Relaxed crystal structures

ZnSc2O4 (Fd-3m), relaxed in HSEsol:
{"group": "Fd-3m", "origin": 2, "cell": {"a": 8.663}, "sites": [["Zn", "8a", 0.125, 0.125, 0.125], ["Sc", "16d", 0.5, 0.5, 0.5], ["O", "32e", 0.259, 0.259, 0.259]]}

SrBi2O4 (C2/m), relaxed in r2SCAN:
{"group": "C2/m", "cell": {"a": 19.696, "b": 4.335, "c": 6.27, "beta": 96.27}, "sites": [["Sr", "4i", 0.2397, 0, 0.2549], ["Bi", "4i", 0.0978, 0, 0.8328], ["Bi", "4i", 0.4174, 0, 0.7239], ["O", "4i", 0.0957, 0, 0.176], ["O", "4i", 0.2005, 0, 0.8595], ["O", "4i", 0.3183, 0, 0.5958], ["O", "4i", 0.408, 0, 0.0614]]}

BaBi2O4 (C2/c), relaxed in r2SCAN:
{"group": "C2/c", "cell": {"a": 17.999, "b": 12.468, "c": 13.666, "beta": 126.72}, "sites": [["Ba", "8f", 0.0521, 0.0951, 0.4231], ["Ba", "8f", 0.2049, 0.2332, 0.3244], ["Bi", "8f", 0.0681, 0.3993, 0.47], ["Bi", "8f", 0.0619, 0.2495, 0.9664], ["Bi", "8f", 0.162, 0.0845, 0.7734], ["Bi", "8f", 0.2, 0.4431, 0.7901], ["O", "8f", -0.0141, 0.1082, 0.903], ["O", "8f", 0.0832, 0.3367, 0.627], ["O", "8f", 0.0493, 0.2801, 0.1056], ["O", "8f", 0.1097, 0.0568, 0.2857], ["O", "8f", 0.1388, 0.2873, 0.4473], ["O", "8f", 0.1975, 0.0739, 0.6506], ["O", "8f", 0.2041, 0.4689, 0.6395], ["O", "8f", 0.1993, 0.1747, 0.1251]]}
